Relaxed structures: Fm-3m NaF(100) on Fm-3m CaSe(100)

8 cells of NaF(100) on 5 of CaSe(100), with [010] along [01-3]; the film is strained by +3.0% and +3.0% in the plane and −0.8% along its normal. The learned potential PET-MAD placed the film on the substrate, for up to three pairs of terminations. DFT then relaxed up to 6 Å on each side of the interface, with the rest of the substrate held and the rest of the film rigid, and the same atoms of each slab alone.

The interface (35 Ca, 64 F, 64 Na and 35 Se atoms), relaxed in r2SCAN+rVV10:
198
Lattice="4.1864 8.3727 0 -8.3727 4.1864 0 0 0 50.4" pbc="T T F"
Se -2.093 2.092 6.921
Se -6.279 6.279 6.921
Se -2.093 6.279 6.921
Se 2.094 6.279 6.921
Se -2.093 10.465 6.921
Ca -8.372 4.185 7.033
Ca -4.186 4.185 7.033
Ca 0.001 4.185 7.033
Ca -4.186 8.372 7.033
Ca 0.001 8.372 7.033
Ca -2.093 2.093 9.886
Se -4.188 4.186 9.927
Se -0.002 4.186 9.927
Ca -6.279 6.279 9.886
Ca -2.093 6.279 9.886
Ca 2.094 6.279 9.886
Se -4.188 8.372 9.927
Se -0.002 8.372 9.927
Se 4.185 8.372 9.927
Ca -2.093 10.466 9.886
Ca 0 0 12.865
Se -2.093 2.093 12.865
Ca -4.186 4.186 12.865
Ca 0 4.186 12.865
Se -6.279 6.279 12.865
Se -2.093 6.28 12.865
Se 2.093 6.279 12.865
Ca -4.186 8.373 12.865
Ca 0 8.373 12.865
Se -2.093 10.466 12.865
Se 0 0 15.825
Ca -2.093 2.093 15.825
Se -4.186 4.186 15.825
Se 0 4.186 15.825
Ca -6.279 6.279 15.825
Ca -2.093 6.28 15.825
Ca 2.093 6.279 15.825
Se -4.186 8.373 15.825
Se 0 8.373 15.825
Ca -2.093 10.466 15.825
Ca 0 0 18.785
Se -2.093 2.093 18.785
Ca -4.186 4.186 18.785
Ca 0 4.186 18.785
Se -6.279 6.279 18.785
Se -2.093 6.28 18.785
Se 2.093 6.279 18.785
Ca -4.186 8.373 18.785
Ca 0 8.373 18.785
Se -2.093 10.466 18.785
Se -4.191 4.184 21.674
Ca 2.087 6.276 21.692
Se 0.001 0.006 21.755
Ca -2.086 2.071 21.755
Se -0.013 4.176 21.752
Ca -6.293 6.296 21.753
Ca -2.079 6.288 21.753
Se -4.183 8.364 21.754
Se -0.013 8.379 21.754
Ca -2.118 10.453 21.755
Ca -4.191 4.186 24.46
Se 2.084 6.273 24.542
Se -2.135 2.1 24.749
Ca 0.09 4.175 24.738
Se -2.115 6.245 24.742
Se -6.254 6.264 24.739
Ca -0.019 8.27 24.738
Ca 4.077 8.373 24.735
Ca -4.192 8.465 24.74
Se -2.093 10.499 24.748
F 0.626 4.241 27.136
F 0.045 7.674 27.137
F 3.436 8.273 27.163
F -4.298 9.049 27.164
Na 2.038 6.277 27.315
Na -0.068 2.07 27.518
Na -1.367 5.264 27.533
Na -5.376 7.065 27.536
Na -2.13 8.346 27.524
Na 1.065 9.64 27.551
Na -2.973 11.391 27.551
F -2.187 3.23 27.84
F -6.354 5.092 27.828
F -3.331 6.23 27.822
F -1.006 10.431 27.847
Na -4.28 4.148 27.86
F 2.023 6.253 29.649
F -0.075 2.071 29.85
Na 0.917 4.184 29.782
Na -0.04 7.355 29.786
Na 3.13 8.329 29.782
Na -4.274 9.329 29.769
F -1.075 5.3 29.853
F -5.397 7.34 29.853
F -2.16 8.338 29.851
F 1.067 9.351 29.866
F -3.251 11.392 29.863
Na -2.155 3.139 29.975
Na -6.37 5.178 29.969
Na -3.234 6.275 29.962
Na -1.096 10.415 29.98
F -4.264 4.158 30.052
Na -0.074 2.066 32.139
F 0.962 4.178 32.112
Na -1.107 5.237 32.139
Na 2.022 6.248 32.086
Na -5.337 7.314 32.141
F -0.054 7.307 32.116
Na -2.173 8.345 32.145
F 3.076 8.327 32.114
F -4.28 9.38 32.113
Na 0.999 9.373 32.148
Na -3.231 11.458 32.145
F -2.15 3.12 32.187
Na -4.261 4.158 32.22
F -6.375 5.2 32.185
F -3.222 6.272 32.182
F -1.118 10.417 32.19
F -0.076 2.065 34.42
Na -2.169 3.112 34.42
F -4.262 4.158 34.42
Na 0.971 4.158 34.42
Na -6.355 5.205 34.42
F -1.122 5.205 34.42
Na -3.216 6.251 34.42
F 2.017 6.251 34.42
F -5.309 7.298 34.42
Na -0.076 7.298 34.42
F -2.169 8.344 34.42
Na 3.064 8.344 34.42
Na -4.262 9.391 34.42
F 0.971 9.391 34.42
Na -1.122 10.438 34.42
F -3.216 11.484 34.42
Na -0.076 2.065 36.674
F -2.169 3.112 36.674
Na -4.262 4.158 36.674
F 0.971 4.158 36.674
F -6.355 5.205 36.674
Na -1.122 5.205 36.674
F -3.216 6.251 36.674
Na 2.017 6.251 36.674
Na -5.309 7.298 36.674
F -0.076 7.298 36.674
Na -2.169 8.344 36.674
F 3.064 8.344 36.674
F -4.262 9.391 36.674
Na 0.971 9.391 36.674
F -1.122 10.438 36.674
Na -3.216 11.484 36.674
F -0.076 2.065 38.928
Na -2.169 3.112 38.928
F -4.262 4.158 38.928
Na 0.971 4.158 38.928
Na -6.355 5.205 38.928
F -1.122 5.205 38.928
Na -3.216 6.251 38.928
F 2.017 6.251 38.928
F -5.309 7.298 38.928
Na -0.076 7.298 38.928
F -2.169 8.344 38.928
Na 3.064 8.344 38.928
Na -4.262 9.391 38.928
F 0.971 9.391 38.928
Na -1.122 10.438 38.928
F -3.216 11.484 38.928
Na -0.069 2.069 41.199
F -2.163 3.115 41.196
Na -4.255 4.162 41.199
F 0.977 4.162 41.196
F -6.35 5.209 41.196
Na -1.116 5.208 41.199
F -3.21 6.255 41.196
Na 2.024 6.255 41.199
Na -5.302 7.302 41.199
F -0.07 7.302 41.196
Na -2.162 8.348 41.199
F 3.07 8.348 41.196
F -4.256 9.395 41.196
Na 0.978 9.395 41.199
F -1.117 10.442 41.196
Na -3.209 11.488 41.199
F -0.074 2.065 43.485
Na -2.168 3.11 43.453
F -4.261 4.158 43.485
Na 0.972 4.157 43.453
Na -6.355 5.204 43.453
F -1.121 5.205 43.485
Na -3.215 6.25 43.453
F 2.019 6.251 43.485
F -5.307 7.298 43.485
Na -0.075 7.297 43.453
F -2.168 8.345 43.485
Na 3.065 8.343 43.453
Na -4.261 9.39 43.453
F 0.972 9.391 43.485
Na -1.122 10.436 43.453
F -3.214 11.484 43.485

The strained slab of Fm-3m NaF(100) alone (64 F and 64 Na atoms), relaxed in r2SCAN+rVV10:
128
Lattice="4.1864 8.3727 0 -8.3727 4.1864 0 0 0 30.24" pbc="T T F"
Na -0.085 2.055 7.21
F -2.178 3.104 7.176
Na -4.269 4.148 7.208
F 0.961 4.151 7.177
F -6.361 5.197 7.175
Na -1.131 5.196 7.207
F -3.224 6.243 7.175
Na 2.008 6.242 7.206
Na -5.318 7.288 7.206
F -0.084 7.292 7.176
Na -2.179 8.336 7.206
F 3.056 8.339 7.176
F -4.272 9.384 7.173
Na 0.961 9.383 7.206
F -1.129 10.429 7.177
Na -3.224 11.476 7.206
F -0.085 2.061 9.468
Na -2.179 3.104 9.463
F -4.269 4.152 9.469
Na 0.963 4.151 9.465
Na -6.365 5.198 9.462
F -1.13 5.201 9.467
Na -3.224 6.246 9.462
F 2.007 6.247 9.467
F -5.317 7.293 9.466
Na -0.084 7.292 9.463
F -2.179 8.341 9.466
Na 3.054 8.339 9.463
Na -4.273 9.384 9.461
F 0.962 9.386 9.467
Na -1.131 10.429 9.464
F -3.225 11.479 9.465
Na -0.083 2.06 11.735
F -2.178 3.108 11.735
Na -4.27 4.152 11.735
F 0.963 4.152 11.736
F -6.362 5.199 11.732
Na -1.131 5.201 11.733
F -3.222 6.25 11.734
Na 2.007 6.246 11.736
Na -5.315 7.292 11.734
F -0.083 7.295 11.735
Na -2.174 8.344 11.735
F 3.058 8.342 11.735
F -4.272 9.388 11.733
Na 0.962 9.385 11.735
F -1.133 10.429 11.735
Na -3.224 11.48 11.732
F -0.084 2.06 14.003
Na -2.177 3.107 14.003
F -4.27 4.153 14.003
Na 0.963 4.153 14.003
Na -6.363 5.2 14.003
F -1.13 5.2 14.003
Na -3.223 6.246 14.003
F 2.01 6.246 14.003
F -5.317 7.293 14.003
Na -0.084 7.293 14.003
F -2.177 8.339 14.003
Na 3.056 8.339 14.003
Na -4.27 9.386 14.003
F 0.963 9.386 14.003
Na -1.13 10.433 14.003
F -3.223 11.479 14.003
Na -0.084 2.06 16.257
F -2.177 3.107 16.257
Na -4.27 4.153 16.257
F 0.963 4.153 16.257
F -6.363 5.2 16.257
Na -1.13 5.2 16.257
F -3.223 6.246 16.257
Na 2.01 6.246 16.257
Na -5.317 7.293 16.257
F -0.084 7.293 16.257
Na -2.177 8.339 16.257
F 3.056 8.339 16.257
F -4.27 9.386 16.257
Na 0.963 9.386 16.257
F -1.13 10.433 16.257
Na -3.223 11.479 16.257
F -0.084 2.06 18.51
Na -2.177 3.107 18.51
F -4.27 4.153 18.51
Na 0.963 4.153 18.51
Na -6.363 5.2 18.51
F -1.13 5.2 18.51
Na -3.223 6.246 18.51
F 2.01 6.246 18.51
F -5.317 7.293 18.51
Na -0.084 7.293 18.51
F -2.177 8.339 18.51
Na 3.056 8.339 18.51
Na -4.27 9.386 18.51
F 0.963 9.386 18.51
Na -1.13 10.433 18.51
F -3.223 11.479 18.51
Na -0.077 2.064 20.782
F -2.171 3.111 20.779
Na -4.263 4.157 20.782
F 0.969 4.157 20.779
F -6.357 5.204 20.779
Na -1.124 5.204 20.782
F -3.218 6.25 20.779
Na 2.016 6.25 20.782
Na -5.31 7.297 20.782
F -0.078 7.297 20.779
Na -2.17 8.343 20.782
F 3.062 8.344 20.779
F -4.264 9.39 20.779
Na 0.97 9.39 20.782
F -1.125 10.437 20.779
Na -3.217 11.483 20.782
Na -2.176 3.105 23.036
Na 0.964 4.152 23.036
Na -6.362 5.199 23.036
Na -3.223 6.245 23.036
Na -0.083 7.292 23.036
Na 3.057 8.338 23.036
Na -4.269 9.385 23.036
Na -1.13 10.431 23.036
F -0.082 2.06 23.067
F -4.269 4.153 23.067
F -1.129 5.2 23.067
F 2.011 6.247 23.067
F -5.315 7.293 23.067
F -2.176 8.34 23.067
F 0.964 9.386 23.067
F -3.222 11.479 23.067
